Relaxed structures: SrMoF6

A uniaxial stress strained SrMoF6 along [110]. Positive strain is tensile. Indices refer to the conventional cell of the ordered crystal (I4/m). On the cubic axes of the simpler crystal in which Sr and Mo aren't told apart, [110] is of the type <100>. The atoms and the rest of the lattice relaxed, so that the only stress is the imposed one.

SrMoF6 (I4/m), spin-polarized, relaxed in r2SCAN:
{"group": "I4/m", "cell": {"a": 6.174, "c": 8.736}, "sites": [["F", "4e", 0, 0, 0.2783], ["F", "8h", 0.2161, 0.7655, 0.5], ["Mo", "2b", 0, 0, 0.5], ["Sr", "2a", 0, 0, 0]]}

SrMoF6 (I4/m), -2% uniaxial strain along [110], spin-polarized, relaxed in r2SCAN (doubtful: two programs disagree under PBEsol):
{"group": "C2/m", "cell": {"a": 8.56, "b": 8.745, "c": 5.999, "beta": 134.11}, "sites": [["F", "4g", 0, 0.2782, 0], ["F", "4i", 0.1741, 0.5, 0.9038], ["F", "4i", 0.2285, 0, 0.5465], ["Mo", "2b", 0, 0.5, 0], ["Sr", "2a", 0, 0, 0]]}

SrMoF6 (I4/m), -1% uniaxial strain along [110], spin-polarized, relaxed in r2SCAN (doubtful: two programs disagree under PBEsol):
{"group": "C2/m", "cell": {"a": 8.648, "b": 8.744, "c": 6.083, "beta": 134.53}, "sites": [["F", "4g", 0, 0.2783, 0], ["F", "4i", 0.1872, 0.5, 0.9306], ["F", "4i", 0.2391, 0, 0.5444], ["Mo", "2b", 0, 0.5, 0], ["Sr", "2a", 0, 0, 0]]}

SrMoF6 (I4/m), -1% uniaxial strain along [110], spin-polarized, relaxed in PBEsol (doubtful: two programs disagree under PBEsol):
{"group": "C2/m", "cell": {"a": 8.608, "b": 8.699, "c": 6.095, "beta": 134.67}, "sites": [["F", "4g", 0, 0.2756, 0], ["F", "4i", 0.2026, 0.5, 0.9545], ["F", "4i", 0.2457, 0.5, 0.4483], ["Mo", "2b", 0, 0.5, 0], ["Sr", "2a", 0, 0, 0]]}

SrMoF6 (I4/m), +1% uniaxial strain along [110], spin-polarized, relaxed in r2SCAN:
{"group": "I4/mmm", "cell": {"a": 6.175, "c": 8.822}, "sites": [["F", "4e", 0, 0, 0.2799], ["F", "8h", 0.2255, 0.2255, 0.5], ["Mo", "2b", 0, 0, 0.5], ["Sr", "2a", 0, 0, 0]]}

SrMoF6 (I4/m), +1% uniaxial strain along [110], spin-polarized, relaxed in PBEsol:
{"group": "I4/mmm", "cell": {"a": 6.144, "c": 8.782}, "sites": [["F", "4e", 0, 0, 0.2771], ["F", "8h", 0.2248, 0.2248, 0.5], ["Mo", "2b", 0, 0, 0.5], ["Sr", "2a", 0, 0, 0]]}

SrMoF6 (I4/m), +2% uniaxial strain along [110], spin-polarized, relaxed in r2SCAN (doubtful: the cells may differ in a second way, such as a distortion that only some of them made, so their differences needn't come from the stated change):
{"group": "C2/m", "cell": {"a": 8.733, "b": 8.736, "c": 6.237, "beta": 134.42}, "sites": [["F", "4g", 0, 0.271, 0], ["F", "4i", 0.2189, 0.5, 0.4371], ["F", "4i", 0.2217, 0.5, 0.9993], ["Mo", "2b", 0, 0.5, 0], ["Sr", "2a", 0, 0, 0]]}

SrMoF6 (I4/m), +2% uniaxial strain along [110], spin-polarized, relaxed in PBEsol:
{"group": "C2/m", "cell": {"a": 8.684, "b": 8.684, "c": 6.206, "beta": 134.39}, "sites": [["F", "4g", 0, 0.275, 0], ["F", "4i", 0.2214, 0.5, 0.4422], ["F", "4i", 0.2247, 0.5, 0.9994], ["Mo", "2b", 0, 0.5, 0], ["Sr", "2a", 0, 0, 0]]}

SrMoF6 (I4/m), +2% uniaxial strain along [110], other dimensions held, spin-polarized, relaxed in r2SCAN:
{"group": "I4/mmm", "cell": {"a": 6.177, "c": 8.91}, "sites": [["F", "4e", 0, 0, 0.2816], ["F", "8h", 0.2255, 0.2255, 0.5], ["Mo", "2b", 0, 0, 0.5], ["Sr", "2a", 0, 0, 0]]}

SrMoF6 (I4/m), +2% uniaxial strain along [110], other dimensions held, spin-polarized, relaxed in PBEsol:
{"group": "I4/mmm", "cell": {"a": 6.149, "c": 8.869}, "sites": [["F", "4e", 0, 0, 0.2789], ["F", "8h", 0.2248, 0.2248, 0.5], ["Mo", "2b", 0, 0, 0.5], ["Sr", "2a", 0, 0, 0]]}
